Relaxed structures from a DFT study of B on Si's site in SiC (F-43m); 3C polytype

They can include metastable forms, forms that only their symmetry keeps from distorting, and reference structures, such as a clean host or a free molecule. Many lattices were held, and may come from another functional. Learned potentials proposed many of the starting structures, and made any amorphous part.

A supercell with the defect (1 B, 108 C and 107 Si atoms, net moment 1 μB), relaxed in HSE06:
216
Lattice="0 13.0701 0 -13.0701 0 0 0 0 13.0701" pbc="T T T"
Si -13.068 0.002 0
Si -4.357 0.004 0.001
Si -2.178 2.18 0
Si -2.173 6.533 0.005
Si -13.066 8.713 0.001
Si -4.355 8.715 0.003
Si -10.89 10.892 0
Si -6.537 10.897 0.005
Si -2.177 10.893 0.001
C -11.979 1.091 1.089
C -7.623 1.094 1.084
C -3.268 1.092 1.091
C -9.799 3.271 1.084
C -5.447 3.269 1.087
C -1.089 3.269 1.089
C -11.976 5.447 1.084
C -7.623 5.447 1.086
C -3.269 5.445 1.088
C -9.801 7.623 1.087
C -5.446 7.624 1.088
C -1.085 7.624 1.093
C -11.978 9.802 1.091
C -7.625 9.801 1.088
C -3.266 9.804 1.093
C -9.801 11.981 1.089
C -5.445 11.985 1.093
C -1.088 11.982 1.091
Si -10.891 0 2.178
Si -6.536 0.003 2.181
Si -2.178 0.002 2.18
Si -8.713 2.18 2.175
Si -4.358 2.181 2.18
Si 0 2.179 2.178
Si -10.89 4.357 2.175
Si -6.536 4.358 2.176
Si -2.18 4.357 2.18
Si -13.067 6.534 2.181
Si -8.713 6.534 2.176
Si -4.357 6.535 2.178
Si -10.889 8.712 2.18
Si -6.535 8.713 2.178
Si -2.177 8.713 2.182
Si -13.068 10.892 2.18
Si -8.713 10.89 2.18
Si -4.357 10.893 2.182
C -9.801 1.088 3.267
C -5.447 1.093 3.272
C -1.09 1.091 3.269
C -11.982 3.269 3.267
C -7.625 3.267 3.266
C -3.271 3.271 3.271
C -9.803 5.445 3.266
C -5.447 5.445 3.267
C -1.094 5.447 3.272
C -11.977 7.623 3.272
C -7.624 7.623 3.267
C -3.269 7.623 3.269
C -9.799 9.799 3.271
C -5.447 9.801 3.269
C -1.087 9.802 3.27
C -11.979 11.98 3.269
C -7.623 11.976 3.272
C -3.268 11.983 3.27
Si -4.358 0.001 4.359
Si 0 0 4.358
Si -10.893 2.177 4.356
Si -6.538 2.183 4.361
Si -2.181 2.181 4.359
Si -8.716 4.354 4.353
Si -4.361 4.361 4.362
Si -0.003 4.357 4.358
Si -10.887 6.532 4.361
Si -6.537 6.533 4.355
Si -2.189 6.535 4.367
Si -13.069 8.712 4.359
Si -8.709 8.71 4.362
Si -4.359 8.711 4.358
Si -10.889 10.889 4.359
Si -6.535 10.881 4.367
Si -2.178 10.892 4.358
Si -8.713 13.067 4.358
C -11.982 1.088 5.447
C -7.625 1.087 5.446
C -3.271 1.093 5.449
C -9.804 3.266 5.444
C -1.095 3.271 5.449
C -11.983 5.445 5.446
C -7.628 5.441 5.44
C -5.448 7.622 5.442
C -1.091 7.623 5.447
C -11.977 9.799 5.449
C -3.269 9.801 5.446
C -9.799 11.975 5.449
C -5.447 11.979 5.447
C -1.089 11.981 5.448
C -5.45 3.277 5.456
C -3.29 5.451 5.466
C -9.793 7.62 5.456
C -7.619 9.78 5.466
Si -2.18 0.002 6.536
Si -8.716 2.175 6.533
Si -4.361 2.184 6.539
Si -0.003 2.18 6.535
Si -10.895 4.354 6.533
Si -6.549 4.365 6.543
Si -2.189 4.362 6.54
Si -8.705 6.521 6.543
Si -0.002 6.534 6.536
Si -10.886 8.71 6.539
Si -2.18 8.711 6.534
Si -13.068 10.89 6.536
Si -8.708 10.881 6.54
Si -4.359 10.89 6.534
Si -10.89 13.067 6.535
Si -6.536 13.068 6.536
Si -4.4 6.54 6.564
Si -6.53 8.67 6.564
C -9.803 1.087 7.624
C -5.447 1.088 7.624
C -1.094 1.094 7.625
C -11.983 3.267 7.624
C -7.628 3.262 7.62
C -3.29 3.288 7.63
C -9.808 5.441 7.62
C -1.092 5.447 7.625
C -11.982 7.623 7.624
C -3.272 7.623 7.624
C -9.782 9.781 7.63
C -5.447 9.798 7.624
C -1.09 9.801 7.624
C -11.976 11.976 7.625
C -7.623 11.978 7.625
C -3.269 11.98 7.624
C -5.548 5.517 7.696
C -7.553 7.522 7.696
B -6.744 6.326 8.505
Si -13.067 0.003 8.713
Si -4.357 0 8.713
Si -10.887 2.183 8.71
Si -6.537 2.177 8.711
Si -2.189 2.189 8.713
Si -8.705 4.365 8.7
Si -4.4 4.385 8.718
Si -0.002 4.358 8.713
Si -10.893 6.533 8.711
Si -2.182 6.536 8.714
Si -8.685 8.67 8.718
Si -4.346 8.725 8.701
Si 0 8.713 8.713
Si -10.882 10.881 8.713
Si -6.534 10.888 8.714
Si -2.172 10.898 8.711
Si -8.713 13.068 8.713
C -7.553 5.517 9.7
C -11.977 1.093 9.801
C -7.624 1.088 9.801
C -3.269 1.09 9.802
C -9.793 3.277 9.799
C -5.448 3.263 9.8
C -1.091 3.269 9.802
C -11.982 5.445 9.801
C -3.272 5.445 9.801
C -9.807 7.622 9.8
C -1.091 7.624 9.803
C -11.98 9.801 9.802
C -7.625 9.798 9.801
C -3.257 9.812 9.806
C -9.801 11.979 9.802
C -5.446 11.98 9.803
C -1.085 11.985 9.803
C -5.348 7.722 9.9
Si -6.53 4.385 10.848
Si -8.685 6.54 10.848
Si -10.889 0.002 10.89
Si -6.535 0 10.891
Si -2.177 0.004 10.891
Si -13.068 2.181 10.89
Si -8.709 2.184 10.887
Si -4.359 2.18 10.889
Si -10.886 4.361 10.887
Si -2.18 4.356 10.889
Si -4.346 6.522 10.902
Si 0 6.535 10.891
Si -10.89 8.711 10.889
Si -6.548 8.724 10.902
Si -2.175 8.715 10.893
Si -13.066 10.893 10.891
Si -8.714 10.89 10.889
Si -4.355 10.895 10.893
C -9.799 1.093 11.978
C -5.447 1.09 11.979
C -1.087 1.092 11.981
C -11.977 3.271 11.978
C -7.619 3.288 11.959
C -3.269 3.268 11.98
C -5.447 5.446 11.977
C -1.09 5.445 11.98
C -9.782 5.451 11.959
C -11.98 7.623 11.979
C -7.624 7.623 11.977
C -3.258 7.628 11.99
C -9.802 9.801 11.98
C -5.442 9.812 11.99
C -1.086 9.804 11.983
C -11.978 11.983 11.981
C -7.625 11.98 11.98
C -3.266 11.984 11.983
Si -8.713 0.002 13.068
Si -10.889 2.181 13.068
Si -6.535 2.189 13.059
Si -13.068 4.357 13.068
Si -8.708 4.362 13.059
Si -4.359 4.356 13.068
Si -10.881 6.535 13.059
Si -6.534 6.536 13.066
Si -8.714 8.711 13.068
